Relaxed structures from a DFT study of Mn at the Σ17 (530)[001] symmetric tilt grain boundary in bcc Mo

They can include metastable forms and reference structures, such as a clean host or a free molecule. Learned potentials proposed many of the starting structures, and made any amorphous part.

A periodic cell (1 Mn and 143 Mo atoms, net moment 2.5 μB), relaxed in r2SCAN with the first 24 atoms held:
144
Lattice="9.4523 0 0 4.7262 9.186 0 0 0 26.3686" pbc="T T T"
Mo 3.284 4.9 0.523
Mo 6.435 4.9 0.523
Mo 9.585 4.9 0.523
Mo 4.811 7.105 0.649
Mo 7.962 7.105 0.649
Mo 11.112 7.105 0.649
Mo 2.116 0.154 1.606
Mo 5.267 0.154 1.606
Mo 8.418 0.154 1.606
Mo 3.649 2.293 1.946
Mo 6.8 2.293 1.946
Mo 9.951 2.293 1.946
Mo 6.012 6.886 24.422
Mo 9.163 6.886 24.422
Mo 12.314 6.886 24.422
Mo 4.479 4.747 24.763
Mo 7.63 4.747 24.763
Mo 10.781 4.747 24.763
Mo 2.448 2.512 25.72
Mo 5.598 2.512 25.72
Mo 8.749 2.512 25.72
Mo 0.921 0.307 25.845
Mo 4.072 0.307 25.845
Mo 7.223 0.307 25.845
Mo 5.049 4.439 2.585
Mo 8.2 4.438 2.584
Mo 11.35 4.439 2.584
Mo 3.483 6.632 3.045
Mo 6.635 6.633 3.046
Mo 9.785 6.632 3.044
Mo 5.145 8.748 3.645
Mo 8.296 8.749 3.648
Mo 11.446 8.749 3.648
Mo 1.991 1.762 4.181
Mo 5.142 1.762 4.182
Mo 8.293 1.762 4.182
Mo 3.541 3.904 4.705
Mo 6.691 3.904 4.705
Mo 9.842 3.906 4.705
Mo 5.113 6.065 5.241
Mo 8.264 6.064 5.24
Mo 11.414 6.065 5.243
Mo 6.699 8.217 5.797
Mo 9.85 8.216 5.797
Mo 12.999 8.216 5.798
Mo 3.55 1.193 6.325
Mo 6.7 1.194 6.323
Mo 9.849 1.193 6.319
Mo 1.964 3.351 6.88
Mo 5.114 3.35 6.881
Mo 8.266 3.352 6.879
Mo 3.541 5.513 7.403
Mo 6.693 5.513 7.4
Mo 9.844 5.517 7.408
Mo 5.128 7.664 7.955
Mo 8.28 7.662 7.951
Mo 11.429 7.665 7.959
Mo 1.976 0.643 8.495
Mo 5.131 0.638 8.503
Mo 8.276 0.644 8.496
Mo 3.522 2.779 9.029
Mo 6.667 2.784 9.025
Mo 9.822 2.78 9.022
Mo 5.087 4.981 9.548
Mo 8.24 4.984 9.545
Mo 11.39 4.983 9.548
Mo 6.763 7.098 10.15
Mo 13.062 7.108 10.148
Mo 9.923 7.116 10.185
Mo 0.48 0.1 10.6
Mo 3.633 0.087 10.592
Mo 6.775 0.108 10.617
Mo 4.996 2.22 11.304
Mo 1.846 2.255 11.273
Mo 8.149 2.254 11.264
Mo 3.387 4.398 11.58
Mo 6.526 4.399 11.579
Mo 9.679 4.399 11.583
Mo 8.59 6.636 12.566
Mo 11.764 6.629 12.58
Mo 5.453 6.651 12.569
Mn 10.19 8.78 12.649
Mo 7.017 8.854 12.656
Mo 13.285 8.85 12.653
Mo 4.568 4.289 13.716
Mo 7.715 4.279 13.709
Mo 10.87 4.281 13.712
Mo 2.989 2.113 13.912
Mo 6.149 2.088 13.894
Mo 9.301 2.107 13.895
Mo 8.935 9.083 14.72
Mo 5.766 9.067 14.761
Mo 12.073 9.063 14.771
Mo 4.241 6.916 15.131
Mo 7.397 6.929 15.121
Mo 10.53 6.93 15.098
Mo 2.814 4.779 15.764
Mo 5.968 4.776 15.761
Mo 9.115 4.775 15.758
Mo 4.385 2.579 16.236
Mo 7.532 2.572 16.229
Mo 10.683 2.571 16.235
Mo 2.743 0.445 16.8
Mo 5.877 0.443 16.804
Mo 9.037 0.446 16.817
Mo 5.889 7.442 17.348
Mo 9.039 7.445 17.337
Mo 12.188 7.441 17.352
Mo 4.337 5.292 17.881
Mo 7.489 5.291 17.876
Mo 10.638 5.294 17.874
Mo 2.764 3.124 18.415
Mo 5.915 3.123 18.414
Mo 9.065 3.124 18.415
Mo 1.182 0.968 18.968
Mo 4.33 0.968 18.965
Mo 7.479 0.968 18.966
Mo 4.329 7.99 19.494
Mo 7.482 7.99 19.489
Mo 10.63 7.989 19.491
Mo 5.913 5.828 20.048
Mo 9.064 5.829 20.045
Mo 12.214 5.828 20.049
Mo 4.336 3.659 20.576
Mo 7.487 3.66 20.575
Mo 10.637 3.661 20.575
Mo 2.752 1.503 21.128
Mo 5.903 1.503 21.128
Mo 9.054 1.504 21.129
Mo 5.904 8.526 21.666
Mo 9.055 8.526 21.665
Mo 12.205 8.527 21.666
Mo 4.358 6.378 22.19
Mo 7.51 6.378 22.19
Mo 10.66 6.378 22.191
Mo 2.787 4.176 22.719
Mo 5.938 4.177 22.719
Mo 9.089 4.177 22.718
Mo 1.121 2.053 23.326
Mo 4.271 2.053 23.326
Mo 7.423 2.053 23.327
Mo 7.415 9.043 23.783
Mo 10.565 9.044 23.784
Mo 13.716 9.043 23.784

A periodic cell (1 Mn and 143 Mo atoms, net moment 2.2 μB), relaxed in r2SCAN with the first 24 atoms held:
144
Lattice="9.4523 0 0 4.7262 9.186 0 0 0 26.3686" pbc="T T T"
Mo 3.284 4.9 0.523
Mo 6.435 4.9 0.523
Mo 9.585 4.9 0.523
Mo 4.811 7.105 0.649
Mo 7.962 7.105 0.649
Mo 11.112 7.105 0.649
Mo 2.116 0.154 1.606
Mo 5.267 0.154 1.606
Mo 8.418 0.154 1.606
Mo 3.649 2.293 1.946
Mo 6.8 2.293 1.946
Mo 9.951 2.293 1.946
Mo 6.012 6.886 24.422
Mo 9.163 6.886 24.422
Mo 12.314 6.886 24.422
Mo 4.479 4.747 24.763
Mo 7.63 4.747 24.763
Mo 10.781 4.747 24.763
Mo 2.448 2.512 25.72
Mo 5.598 2.512 25.72
Mo 8.749 2.512 25.72
Mo 0.921 0.307 25.845
Mo 4.072 0.307 25.845
Mo 7.223 0.307 25.845
Mo 5.049 4.439 2.582
Mo 8.2 4.441 2.586
Mo 11.351 4.442 2.586
Mo 3.485 6.634 3.045
Mo 6.634 6.634 3.045
Mo 9.786 6.635 3.046
Mo 5.146 8.754 3.648
Mo 8.297 8.751 3.647
Mo 11.448 8.751 3.648
Mo 1.991 1.765 4.182
Mo 5.143 1.764 4.182
Mo 8.294 1.765 4.182
Mo 3.542 3.909 4.706
Mo 6.695 3.908 4.706
Mo 9.845 3.907 4.704
Mo 5.115 6.069 5.239
Mo 8.265 6.069 5.243
Mo 11.416 6.069 5.245
Mo 6.701 8.22 5.796
Mo 9.852 8.219 5.799
Mo 13.002 8.22 5.798
Mo 3.554 1.198 6.32
Mo 6.704 1.197 6.322
Mo 9.854 1.203 6.33
Mo 1.966 3.356 6.88
Mo 5.118 3.356 6.879
Mo 8.269 3.357 6.879
Mo 3.546 5.52 7.403
Mo 6.696 5.521 7.403
Mo 9.847 5.517 7.406
Mo 5.133 7.673 7.954
Mo 8.286 7.673 7.955
Mo 11.433 7.671 7.962
Mo 1.98 0.648 8.493
Mo 5.134 0.644 8.497
Mo 8.281 0.65 8.494
Mo 3.526 2.788 9.019
Mo 6.679 2.793 9.022
Mo 9.823 2.811 9.052
Mo 5.092 4.991 9.542
Mo 8.246 4.998 9.543
Mo 11.396 4.988 9.543
Mo 6.77 7.106 10.154
Mo 9.918 7.074 10.178
Mo 13.068 7.108 10.156
Mo 0.484 0.117 10.604
Mo 3.64 0.1 10.599
Mo 6.784 0.115 10.607
Mo 1.857 2.264 11.257
Mo 5.006 2.271 11.257
Mo 8.169 2.281 11.259
Mn 9.687 4.405 11.531
Mo 3.38 4.41 11.577
Mo 6.55 4.416 11.568
Mo 5.467 6.673 12.559
Mo 11.781 6.657 12.612
Mo 8.647 6.634 12.657
Mo 10.124 8.848 12.662
Mo 6.993 8.857 12.658
Mo 13.289 8.862 12.662
Mo 10.84 4.302 13.65
Mo 4.58 4.295 13.697
Mo 7.725 4.282 13.693
Mo 9.339 2.1 13.842
Mo 3.017 2.118 13.86
Mo 6.18 2.095 13.856
Mo 5.773 9.057 14.777
Mo 8.916 9.074 14.784
Mo 12.068 9.065 14.784
Mo 4.235 6.91 15.13
Mo 7.387 6.915 15.124
Mo 10.534 6.918 15.132
Mo 2.801 4.766 15.723
Mo 9.119 4.768 15.734
Mo 5.963 4.765 15.755
Mo 4.38 2.577 16.221
Mo 7.533 2.57 16.223
Mo 10.683 2.577 16.212
Mo 2.726 0.446 16.823
Mo 5.876 0.446 16.824
Mo 9.029 0.446 16.821
Mo 5.88 7.431 17.353
Mo 9.031 7.433 17.352
Mo 12.184 7.431 17.352
Mo 4.328 5.285 17.873
Mo 7.484 5.285 17.872
Mo 10.633 5.285 17.869
Mo 2.757 3.126 18.408
Mo 5.909 3.123 18.414
Mo 9.061 3.124 18.408
Mo 1.174 0.967 18.967
Mo 4.325 0.967 18.969
Mo 7.476 0.967 18.968
Mo 4.325 7.986 19.493
Mo 7.475 7.984 19.495
Mo 10.627 7.985 19.495
Mo 5.907 5.824 20.047
Mo 9.059 5.824 20.047
Mo 12.209 5.824 20.046
Mo 4.331 3.658 20.574
Mo 7.482 3.659 20.573
Mo 10.633 3.659 20.573
Mo 2.748 1.503 21.127
Mo 5.899 1.502 21.129
Mo 9.05 1.502 21.127
Mo 5.901 8.524 21.666
Mo 9.051 8.525 21.667
Mo 12.202 8.525 21.666
Mo 4.356 6.377 22.19
Mo 7.507 6.377 22.192
Mo 10.658 6.376 22.191
Mo 2.785 4.176 22.718
Mo 5.936 4.176 22.718
Mo 9.087 4.176 22.719
Mo 1.12 2.053 23.326
Mo 4.271 2.053 23.326
Mo 7.421 2.053 23.326
Mo 7.414 9.043 23.784
Mo 10.565 9.043 23.784
Mo 13.715 9.043 23.784

A periodic cell (1 Mn and 143 Mo atoms, net moment 2.6 μB), relaxed in r2SCAN with the first 24 atoms held:
144
Lattice="9.4523 0 0 4.7262 9.186 0 0 0 26.3686" pbc="T T T"
Mo 3.284 4.9 0.523
Mo 6.435 4.9 0.523
Mo 9.585 4.9 0.523
Mo 4.811 7.105 0.649
Mo 7.962 7.105 0.649
Mo 11.112 7.105 0.649
Mo 2.116 0.154 1.606
Mo 5.267 0.154 1.606
Mo 8.418 0.154 1.606
Mo 3.649 2.293 1.946
Mo 6.8 2.293 1.946
Mo 9.951 2.293 1.946
Mo 6.012 6.886 24.422
Mo 9.163 6.886 24.422
Mo 12.314 6.886 24.422
Mo 4.479 4.747 24.763
Mo 7.63 4.747 24.763
Mo 10.781 4.747 24.763
Mo 2.448 2.512 25.72
Mo 5.598 2.512 25.72
Mo 8.749 2.512 25.72
Mo 0.921 0.307 25.845
Mo 4.072 0.307 25.845
Mo 7.223 0.307 25.845
Mo 5.048 4.441 2.583
Mo 8.198 4.439 2.583
Mo 11.349 4.439 2.583
Mo 3.481 6.632 3.043
Mo 6.631 6.632 3.043
Mo 9.782 6.633 3.044
Mo 5.143 8.748 3.645
Mo 8.293 8.75 3.647
Mo 11.446 8.749 3.646
Mo 1.988 1.763 4.181
Mo 5.139 1.763 4.179
Mo 8.291 1.763 4.182
Mo 3.537 3.905 4.704
Mo 6.689 3.905 4.702
Mo 9.839 3.905 4.705
Mo 5.109 6.068 5.247
Mo 8.261 6.065 5.239
Mo 11.412 6.065 5.239
Mo 6.694 8.214 5.791
Mo 9.846 8.216 5.797
Mo 12.996 8.216 5.793
Mo 3.546 1.196 6.317
Mo 6.693 1.196 6.316
Mo 9.847 1.194 6.318
Mo 1.959 3.357 6.877
Mo 5.11 3.352 6.878
Mo 8.262 3.354 6.88
Mo 3.535 5.515 7.401
Mo 6.686 5.514 7.398
Mo 9.836 5.51 7.407
Mo 8.273 7.667 7.949
Mo 5.125 7.682 7.973
Mo 11.426 7.665 7.951
Mo 5.123 0.646 8.489
Mo 8.264 0.646 8.476
Mo 1.985 0.655 8.464
Mo 3.507 2.787 9.025
Mo 6.661 2.79 9.024
Mo 9.811 2.752 9.045
Mo 5.079 4.987 9.546
Mo 8.233 4.988 9.546
Mo 11.379 4.975 9.548
Mo 6.755 7.104 10.139
Mo 9.908 7.105 10.147
Mo 13.052 7.095 10.148
Mn 0.474 0.102 10.505
Mo 3.605 0.112 10.582
Mo 6.795 0.109 10.587
Mo 1.814 2.247 11.306
Mo 4.989 2.271 11.261
Mo 8.134 2.267 11.273
Mo 3.367 4.407 11.588
Mo 6.52 4.419 11.59
Mo 9.677 4.406 11.589
Mo 5.433 6.68 12.492
Mo 8.602 6.676 12.557
Mo 11.76 6.694 12.568
Mo 6.997 8.844 12.639
Mo 10.14 8.861 12.643
Mo 13.344 8.909 12.619
Mo 4.578 4.296 13.709
Mo 7.729 4.301 13.715
Mo 10.88 4.303 13.714
Mo 3.015 2.117 13.885
Mo 6.164 2.107 13.887
Mo 9.303 2.131 13.924
Mo 5.77 9.073 14.75
Mo 12.086 9.07 14.74
Mo 8.928 9.069 14.769
Mo 4.243 6.925 15.115
Mo 7.393 6.921 15.126
Mo 10.548 6.923 15.12
Mo 2.825 4.777 15.766
Mo 5.974 4.776 15.767
Mo 9.126 4.78 15.77
Mo 4.391 2.575 16.231
Mo 7.54 2.574 16.237
Mo 10.696 2.579 16.239
Mo 2.736 0.448 16.817
Mo 5.892 0.448 16.814
Mo 9.04 0.449 16.813
Mo 5.888 7.443 17.346
Mo 12.192 7.446 17.346
Mo 9.041 7.445 17.354
Mo 4.342 5.293 17.879
Mo 7.492 5.293 17.881
Mo 10.644 5.294 17.881
Mo 2.769 3.125 18.418
Mo 5.92 3.125 18.418
Mo 9.07 3.124 18.419
Mo 1.183 0.968 18.971
Mo 4.335 0.969 18.969
Mo 7.484 0.968 18.97
Mo 4.332 7.99 19.494
Mo 7.483 7.99 19.494
Mo 10.634 7.99 19.495
Mo 5.915 5.831 20.049
Mo 12.217 5.831 20.049
Mo 9.066 5.83 20.051
Mo 4.338 3.661 20.577
Mo 7.488 3.661 20.577
Mo 10.639 3.661 20.578
Mo 2.754 1.504 21.131
Mo 5.904 1.504 21.131
Mo 9.055 1.504 21.13
Mo 5.905 8.527 21.668
Mo 9.056 8.528 21.667
Mo 12.207 8.527 21.667
Mo 4.36 6.379 22.192
Mo 7.511 6.38 22.192
Mo 10.662 6.379 22.192
Mo 2.788 4.178 22.72
Mo 5.939 4.178 22.72
Mo 9.09 4.178 22.721
Mo 1.122 2.054 23.328
Mo 4.272 2.054 23.328
Mo 7.423 2.054 23.328
Mo 7.416 9.043 23.785
Mo 10.567 9.043 23.785
Mo 13.717 9.044 23.785

A periodic cell (1 Mn and 144 Mo atoms), relaxed in r2SCAN with the first 24 atoms held:
145
Lattice="9.4523 0 0 4.7262 9.186 0 0 0 26.3686" pbc="T T T"
Mo 3.284 4.9 0.523
Mo 6.435 4.9 0.523
Mo 9.585 4.9 0.523
Mo 4.811 7.105 0.649
Mo 7.962 7.105 0.649
Mo 11.112 7.105 0.649
Mo 2.116 0.154 1.606
Mo 5.267 0.154 1.606
Mo 8.418 0.154 1.606
Mo 3.649 2.293 1.946
Mo 6.8 2.293 1.946
Mo 9.951 2.293 1.946
Mo 6.012 6.886 24.422
Mo 9.163 6.886 24.422
Mo 12.314 6.886 24.422
Mo 4.479 4.747 24.763
Mo 7.63 4.747 24.763
Mo 10.781 4.747 24.763
Mo 2.448 2.512 25.72
Mo 5.598 2.512 25.72
Mo 8.749 2.512 25.72
Mo 0.921 0.307 25.845
Mo 4.072 0.307 25.845
Mo 7.223 0.307 25.845
Mo 5.058 4.429 2.569
Mo 8.21 4.431 2.572
Mo 11.36 4.429 2.569
Mo 3.498 6.625 3.025
Mo 6.649 6.623 3.022
Mo 9.8 6.625 3.026
Mo 5.161 8.737 3.628
Mo 8.313 8.736 3.625
Mo 11.462 8.738 3.627
Mo 2.012 1.754 4.16
Mo 5.165 1.754 4.164
Mo 8.313 1.754 4.161
Mo 3.566 3.898 4.682
Mo 6.718 3.897 4.684
Mo 9.866 3.897 4.682
Mo 5.143 6.048 5.21
Mo 8.291 6.054 5.215
Mo 11.443 6.054 5.212
Mo 6.731 8.196 5.755
Mo 9.881 8.201 5.767
Mo 13.031 8.204 5.767
Mo 3.587 1.175 6.273
Mo 6.736 1.177 6.287
Mo 9.884 1.179 6.286
Mo 2.005 3.346 6.835
Mo 5.16 3.34 6.849
Mo 8.299 3.34 6.842
Mo 3.583 5.506 7.367
Mo 6.733 5.5 7.372
Mo 9.883 5.499 7.372
Mo 5.175 7.637 7.897
Mo 8.327 7.642 7.914
Mo 11.479 7.649 7.918
Mo 2.034 0.606 8.411
Mo 5.189 0.621 8.452
Mo 8.328 0.626 8.456
Mo 3.601 2.777 8.934
Mo 6.725 2.763 8.993
Mo 9.867 2.772 8.957
Mo 5.143 4.972 9.522
Mo 8.286 4.962 9.522
Mo 11.439 4.983 9.502
Mo 3.656 7.084 10.118
Mo 6.806 7.069 10.115
Mo 9.966 7.073 10.121
Mo 0.543 0.022 10.502
Mo 3.707 0.052 10.547
Mo 6.849 0.064 10.574
Mo 2.094 2.243 10.973
Mo 8.228 2.229 11.205
Mo 5.07 2.221 11.263
Mo 3.442 4.421 11.539
Mo 9.731 4.368 11.543
Mo 6.57 4.371 11.576
Mo 8.619 6.602 12.487
Mo 5.472 6.649 12.602
Mo 11.766 6.615 12.637
Mo 7.068 8.804 12.647
Mn 10.232 1.63 12.664
Mo 13.362 8.813 12.65
Mo 10.207 8.867 12.651
Mo 4.494 4.286 13.731
Mo 10.781 4.265 13.748
Mo 7.629 4.358 13.77
Mo 5.98 2.126 14.001
Mo 2.843 2.136 14.097
Mo 8.904 2.132 14.359
Mo 8.875 9.098 14.746
Mo 5.731 9.085 14.791
Mo 12.016 9.089 14.767
Mo 4.202 6.942 15.156
Mo 10.494 6.934 15.153
Mo 7.352 6.952 15.167
Mo 2.748 4.814 15.788
Mo 5.892 4.82 15.794
Mo 9.049 4.829 15.824
Mo 4.309 2.608 16.303
Mo 10.618 2.619 16.341
Mo 7.419 2.619 16.375
Mo 2.685 0.467 16.848
Mo 8.982 0.444 16.889
Mo 5.824 0.459 16.854
Mo 5.84 7.473 17.388
Mo 8.988 7.479 17.377
Mo 12.141 7.472 17.38
Mo 4.288 5.324 17.916
Mo 7.437 5.33 17.927
Mo 10.593 5.323 17.92
Mo 2.725 3.151 18.464
Mo 5.862 3.152 18.462
Mo 9.02 3.153 18.476
Mo 1.136 0.986 19.012
Mo 4.286 0.984 19.011
Mo 7.433 0.98 19.026
Mo 4.29 8.005 19.537
Mo 7.441 8.012 19.527
Mo 10.592 8.009 19.526
Mo 5.876 5.849 20.077
Mo 9.029 5.853 20.078
Mo 12.181 5.851 20.076
Mo 4.302 3.678 20.606
Mo 7.455 3.678 20.61
Mo 10.608 3.678 20.609
Mo 2.724 1.515 21.162
Mo 5.871 1.516 21.162
Mo 9.024 1.516 21.164
Mo 5.878 8.538 21.691
Mo 9.029 8.539 21.692
Mo 12.178 8.537 21.694
Mo 4.339 6.388 22.211
Mo 7.49 6.391 22.21
Mo 10.641 6.39 22.211
Mo 2.771 4.185 22.733
Mo 5.923 4.185 22.735
Mo 9.075 4.185 22.735
Mo 1.103 2.06 23.346
Mo 4.253 2.06 23.344
Mo 7.405 2.06 23.347
Mo 7.402 9.046 23.801
Mo 10.553 9.047 23.801
Mo 13.705 9.046 23.801

A periodic cell (1 Mn and 143 Mo atoms, net moment 2.7 μB), relaxed in r2SCAN with the first 24 atoms held:
144
Lattice="9.4523 0 0 4.7262 9.186 0 0 0 26.3686" pbc="T T T"
Mo 3.284 4.9 0.523
Mo 6.435 4.9 0.523
Mo 9.585 4.9 0.523
Mo 4.811 7.105 0.649
Mo 7.962 7.105 0.649
Mo 11.112 7.105 0.649
Mo 2.116 0.154 1.606
Mo 5.267 0.154 1.606
Mo 8.418 0.154 1.606
Mo 3.649 2.293 1.946
Mo 6.8 2.293 1.946
Mo 9.951 2.293 1.946
Mo 6.012 6.886 24.422
Mo 9.163 6.886 24.422
Mo 12.314 6.886 24.422
Mo 4.479 4.747 24.763
Mo 7.63 4.747 24.763
Mo 10.781 4.747 24.763
Mo 2.448 2.512 25.72
Mo 5.598 2.512 25.72
Mo 8.749 2.512 25.72
Mo 0.921 0.307 25.845
Mo 4.072 0.307 25.845
Mo 7.223 0.307 25.845
Mo 5.049 4.441 2.584
Mo 8.201 4.441 2.583
Mo 11.351 4.44 2.583
Mo 3.484 6.635 3.045
Mo 6.636 6.636 3.043
Mo 9.787 6.636 3.044
Mo 5.147 8.753 3.647
Mo 8.299 8.752 3.647
Mo 11.448 8.752 3.647
Mo 1.993 1.768 4.186
Mo 5.144 1.766 4.179
Mo 8.295 1.766 4.179
Mo 3.543 3.908 4.701
Mo 6.693 3.909 4.705
Mo 9.845 3.908 4.7
Mo 5.117 6.072 5.237
Mo 8.264 6.072 5.237
Mo 11.417 6.07 5.239
Mo 6.701 8.222 5.796
Mo 9.853 8.225 5.795
Mo 13.002 8.223 5.796
Mo 3.554 1.201 6.318
Mo 6.705 1.194 6.325
Mo 9.855 1.201 6.318
Mo 1.969 3.373 6.895
Mo 5.12 3.361 6.874
Mo 8.271 3.36 6.873
Mo 3.557 5.526 7.385
Mo 6.698 5.525 7.4
Mo 9.839 5.53 7.376
Mo 11.436 7.643 7.976
Mo 5.132 7.678 7.955
Mo 8.286 7.678 7.953
Mo 5.135 0.649 8.491
Mo 1.981 0.651 8.488
Mo 8.279 0.651 8.489
Mo 3.532 2.788 9.01
Mo 6.677 2.796 9.015
Mo 9.824 2.793 9.009
Mo 5.077 5.002 9.533
Mo 8.271 5.003 9.533
Mn 11.396 5 9.472
Mo 6.768 7.117 10.149
Mo 9.925 7.118 10.166
Mo 13.072 7.121 10.164
Mo 0.484 0.127 10.604
Mo 3.631 0.122 10.599
Mo 6.783 0.12 10.606
Mo 1.858 2.3 11.222
Mo 8.161 2.286 11.248
Mo 5.005 2.289 11.253
Mo 3.381 4.429 11.547
Mo 6.547 4.424 11.561
Mo 9.703 4.425 11.562
Mo 5.469 6.667 12.578
Mo 8.62 6.667 12.553
Mo 11.778 6.673 12.604
Mo 6.975 8.872 12.655
Mo 10.124 8.871 12.661
Mo 13.279 8.879 12.664
Mo 4.569 4.301 13.678
Mo 7.724 4.293 13.7
Mo 10.88 4.291 13.69
Mo 3.05 2.095 13.842
Mo 6.2 2.101 13.836
Mo 9.351 2.101 13.845
Mo 8.915 9.048 14.786
Mo 5.766 9.054 14.783
Mo 12.067 9.054 14.788
Mo 4.234 6.908 15.131
Mo 7.384 6.905 15.13
Mo 10.534 6.906 15.135
Mo 2.818 4.759 15.752
Mo 5.966 4.758 15.751
Mo 9.121 4.758 15.757
Mo 4.387 2.566 16.215
Mo 7.537 2.565 16.222
Mo 10.69 2.563 16.222
Mo 2.727 0.438 16.826
Mo 5.877 0.439 16.826
Mo 9.029 0.439 16.826
Mo 5.884 7.425 17.355
Mo 9.034 7.423 17.356
Mo 12.185 7.424 17.356
Mo 4.335 5.277 17.877
Mo 7.484 5.276 17.877
Mo 10.637 5.276 17.88
Mo 2.762 3.116 18.414
Mo 5.913 3.115 18.415
Mo 9.063 3.115 18.415
Mo 1.178 0.96 18.971
Mo 4.329 0.961 18.97
Mo 7.48 0.96 18.972
Mo 4.327 7.979 19.497
Mo 7.478 7.978 19.496
Mo 10.629 7.979 19.497
Mo 5.911 5.819 20.05
Mo 9.061 5.818 20.051
Mo 12.212 5.818 20.05
Mo 4.334 3.652 20.576
Mo 7.484 3.653 20.576
Mo 10.635 3.652 20.577
Mo 2.75 1.497 21.13
Mo 5.901 1.498 21.131
Mo 9.052 1.497 21.13
Mo 5.903 8.52 21.668
Mo 9.054 8.521 21.668
Mo 12.205 8.52 21.668
Mo 4.357 6.373 22.192
Mo 7.509 6.373 22.192
Mo 10.659 6.373 22.192
Mo 2.787 4.173 22.72
Mo 5.937 4.173 22.721
Mo 9.088 4.172 22.721
Mo 1.122 2.05 23.328
Mo 4.272 2.05 23.328
Mo 7.423 2.051 23.327
Mo 7.415 9.04 23.785
Mo 10.566 9.041 23.785
Mo 13.717 9.04 23.785

A periodic cell (1 Mn and 144 Mo atoms, net moment 1.1 μB), relaxed in r2SCAN with the first 24 atoms held:
145
Lattice="9.4523 0 0 4.7262 9.186 0 0 0 26.3686" pbc="T T T"
Mo 3.284 4.9 0.523
Mo 6.435 4.9 0.523
Mo 9.585 4.9 0.523
Mo 4.811 7.105 0.649
Mo 7.962 7.105 0.649
Mo 11.112 7.105 0.649
Mo 2.116 0.154 1.606
Mo 5.267 0.154 1.606
Mo 8.418 0.154 1.606
Mo 3.649 2.293 1.946
Mo 6.8 2.293 1.946
Mo 9.951 2.293 1.946
Mo 6.012 6.886 24.422
Mo 9.163 6.886 24.422
Mo 12.314 6.886 24.422
Mo 4.479 4.747 24.763
Mo 7.63 4.747 24.763
Mo 10.781 4.747 24.763
Mo 2.448 2.512 25.72
Mo 5.598 2.512 25.72
Mo 8.749 2.512 25.72
Mo 0.921 0.307 25.845
Mo 4.072 0.307 25.845
Mo 7.223 0.307 25.845
Mo 5.054 4.456 2.568
Mo 8.205 4.458 2.569
Mo 11.356 4.458 2.57
Mo 3.493 6.657 3.025
Mo 6.643 6.656 3.025
Mo 9.794 6.656 3.023
Mo 5.162 8.78 3.634
Mo 8.312 8.779 3.633
Mo 11.465 8.779 3.633
Mo 2.016 1.801 4.156
Mo 5.166 1.801 4.156
Mo 8.319 1.802 4.157
Mo 3.564 3.952 4.678
Mo 6.716 3.953 4.682
Mo 9.867 3.953 4.68
Mo 5.141 6.117 5.21
Mo 8.293 6.114 5.211
Mo 11.443 6.115 5.211
Mo 6.729 8.275 5.765
Mo 9.881 8.269 5.759
Mo 13.031 8.276 5.765
Mo 3.584 1.257 6.286
Mo 6.738 1.255 6.284
Mo 9.886 1.258 6.288
Mo 2.001 3.425 6.835
Mo 5.16 3.428 6.829
Mo 8.311 3.427 6.844
Mo 3.583 5.596 7.358
Mo 6.74 5.597 7.363
Mo 9.885 5.593 7.365
Mo 8.326 7.746 7.913
Mo 11.476 7.748 7.92
Mo 5.175 7.758 7.918
Mo 2.025 0.728 8.45
Mo 5.18 0.715 8.421
Mo 8.332 0.728 8.454
Mo 3.577 2.892 8.947
Mo 6.751 2.89 8.953
Mo 9.884 2.885 8.984
Mo 5.163 5.093 9.486
Mo 8.318 5.081 9.532
Mo 11.448 5.079 9.503
Mo 6.806 7.224 10.09
Mo 9.95 7.208 10.095
Mo 13.106 7.216 10.092
Mo 0.511 0.22 10.596
Mo 3.667 0.209 10.559
Mo 6.818 0.199 10.579
Mo 5.212 2.376 11.013
Mo 1.957 2.375 11.131
Mo 8.26 2.363 11.214
Mo 3.493 4.557 11.525
Mo 9.798 4.518 11.623
Mo 6.644 4.553 11.562
Mo 11.671 6.702 12.405
Mo 5.38 6.762 12.369
Mo 8.525 6.762 12.425
Mo 6.982 8.929 12.664
Mo 10.131 8.878 12.657
Mo 13.243 8.911 12.664
Mo 3.816 2.041 13.025
Mo 6.459 2.055 13.697
Mo 11.074 4.141 13.726
Mo 4.676 4.435 13.675
Mo 7.823 4.351 13.704
Mo 9.277 2.104 13.789
Mn 2.325 1.811 14.641
Mo 5.634 8.929 14.787
Mo 11.99 8.949 14.791
Mo 8.818 8.974 14.801
Mo 4.167 6.805 15.146
Mo 7.308 6.835 15.112
Mo 10.472 6.791 15.085
Mo 2.806 4.65 15.845
Mo 5.966 4.643 15.823
Mo 9.105 4.668 15.825
Mo 4.327 2.482 16.206
Mo 7.489 2.477 16.231
Mo 10.533 2.507 16.437
Mo 5.806 0.357 16.832
Mo 2.653 0.316 16.919
Mo 8.95 0.344 16.871
Mo 5.835 7.342 17.378
Mo 12.129 7.344 17.369
Mo 8.985 7.355 17.356
Mo 4.303 5.209 17.916
Mo 7.448 5.219 17.913
Mo 10.603 5.23 17.928
Mo 5.872 3.039 18.448
Mo 2.735 3.049 18.478
Mo 9.007 3.053 18.489
Mo 1.13 0.881 19.034
Mo 4.29 0.898 18.985
Mo 7.429 0.894 18.992
Mo 4.289 7.92 19.523
Mo 7.442 7.915 19.537
Mo 10.589 7.93 19.515
Mo 5.882 5.769 20.077
Mo 9.032 5.776 20.075
Mo 12.183 5.772 20.075
Mo 4.31 3.603 20.603
Mo 7.453 3.605 20.599
Mo 10.606 3.608 20.611
Mo 2.725 1.456 21.158
Mo 5.874 1.455 21.154
Mo 9.02 1.451 21.165
Mo 5.88 8.48 21.695
Mo 9.032 8.486 21.683
Mo 12.181 8.485 21.684
Mo 4.338 6.342 22.204
Mo 7.488 6.34 22.207
Mo 10.64 6.345 22.203
Mo 2.774 4.145 22.739
Mo 5.921 4.144 22.739
Mo 9.074 4.145 22.738
Mo 1.11 2.031 23.346
Mo 4.262 2.03 23.345
Mo 7.409 2.03 23.339
Mo 7.407 9.021 23.799
Mo 10.557 9.021 23.798
Mo 13.707 9.019 23.802
